Relaxed structures: F-43m AlSb(110) on F-43m SiC(110)

1 cell of AlSb(110) on 2 of SiC(110), with [1-10] along [001]; the film is strained by −0.2% and −0.2% in the plane and +0.2% along its normal. The learned potential PET-MAD placed the film on the substrate, for up to three pairs of terminations. DFT then relaxed up to 6 Å on each side of the interface, with the rest of the substrate held and the rest of the film rigid, and the same atoms of each slab alone.

The interface (11 Al, 24 C, 11 Sb and 24 Si atoms), relaxed in r2SCAN+rVV10:
70
Lattice="0 4.3503 0 -6.1523 0 0 0 0 56" pbc="T T F"
C -3.079 1.129 7.513
C -0.002 1.129 7.513
Si -4.618 1.952 7.751
Si -1.542 1.952 7.751
Si -3.077 0.003 8.982
Si -0.001 0.003 8.982
C -4.616 3.291 9.02
C -1.54 3.291 9.02
C -3.078 1.085 10.564
C -0.002 1.085 10.564
Si -4.616 2.173 10.591
Si -1.539 2.173 10.591
Si -3.077 0.003 12.105
Si -0.001 0.003 12.105
C -4.616 3.267 12.109
C -1.54 3.267 12.109
C -3.076 1.088 13.644
C 0 1.088 13.644
Si -4.614 2.175 13.644
Si -1.538 2.175 13.644
Si -3.076 0 15.182
Si 0 0 15.182
C -4.614 3.263 15.182
C -1.538 3.263 15.182
C -3.076 1.088 16.72
C 0 1.088 16.72
Si -4.614 2.175 16.72
Si -1.538 2.175 16.72
Si -3.076 0 18.258
Si 0 0 18.258
C -4.614 3.263 18.258
C -1.538 3.263 18.258
C -3.075 1.094 19.793
C -0.001 1.087 19.799
Si -4.619 2.178 19.797
Si -1.533 2.179 19.804
Si -6.147 0.004 21.343
C -4.616 3.257 21.329
C -1.533 3.264 21.35
Si -3.078 4.34 21.31
C -6.147 1.103 22.893
C -3.065 1.113 22.86
Si -4.612 2.18 22.908
Si -1.523 2.171 22.906
Si -3.103 4.151 24.132
C -4.589 3.267 24.383
C -1.541 3.301 24.43
Si -6.087 4.298 24.384
Al -1.567 2.924 26.416
Sb -0.151 0.782 26.778
Sb -3.141 2.928 28.583
Al -4.607 0.758 28.762
Al -1.606 2.946 30.782
Sb -0.074 0.77 30.854
Al -4.662 0.771 32.995
Sb -3.124 2.947 32.995
Sb -0.048 0.771 35.179
Al -1.586 2.947 35.179
Al -4.662 0.771 37.363
Sb -3.124 2.947 37.363
Sb -0.048 0.771 39.547
Al -1.586 2.947 39.547
Al -4.662 0.771 41.731
Sb -3.124 2.947 41.731
Sb -0.02 0.781 43.936
Al -1.571 2.956 43.893
Sb -3.145 2.963 46.055
Al -4.695 0.789 46.193
Al -1.108 2.963 47.722
Sb -6.006 0.787 48.524

The strained slab of F-43m AlSb(110) alone (11 Al and 11 Sb atoms), relaxed in r2SCAN+rVV10:
22
Lattice="0 4.3503 0 -6.1523 0 0 0 0 35.84" pbc="T T F"
Sb -5.975 0.799 6.744
Al -1.089 2.975 7.545
Al -4.676 0.798 9.092
Sb -3.123 2.974 9.218
Sb 0 0.795 11.345
Al -1.552 2.971 11.39
Al -4.638 0.79 13.55
Sb -3.1 2.965 13.55
Sb -0.024 0.79 15.735
Al -1.562 2.965 15.735
Al -4.638 0.79 17.919
Sb -3.1 2.965 17.919
Sb -0.024 0.79 20.103
Al -1.562 2.965 20.103
Al -4.638 0.79 22.287
Sb -3.1 2.965 22.287
Al -1.546 2.975 24.449
Sb -6.149 0.799 24.491
Sb -3.121 2.981 26.611
Al -4.67 0.807 26.749
Al -1.084 2.981 28.278
Sb -5.982 0.805 29.08
